Relaxed surfaces of HgSb2O6 (P-31m)

Miller indices refer to the conventional cell with roughly a = 5.3 Å, c = 4.9 Å. A slab's termination, or an adsorbate's site, needn't be the most stable one. Unless it was free, the lattice is the bulk crystal's, which may come from another functional.

A (0001) slab (3 Hg, 18 O and 6 Sb atoms), relaxed in r2SCAN+rVV10 with the first 9 atoms held:
27
Lattice="5.2876 0 0 -2.6438 4.5792 0 0 0 27.5377" pbc="T T F"
Hg 0 0 12.01
O 1.963 0 13.362
O -0.981 1.7 13.362
O 1.662 2.879 13.362
Sb 2.644 1.526 14.445
Sb 0 3.053 14.445
O 3.325 0 15.528
O 0.981 1.7 15.528
O -1.662 2.879 15.528
Hg 0 0 7.262
O 2.058 0 8.322
O -1.029 1.782 8.322
O 1.615 2.797 8.322
Sb 2.644 1.526 9.477
Sb 0 3.053 9.477
O 3.369 0 10.517
O 0.959 1.662 10.517
O -1.685 2.918 10.517
Hg 0 0 17.026
O 1.983 0 18.154
O -0.992 1.717 18.154
O 1.652 2.862 18.154
Sb 2.644 1.526 19.322
Sb 0 3.053 19.322
O 3.358 0 20.301
O 0.965 1.671 20.301
O -1.679 2.908 20.301
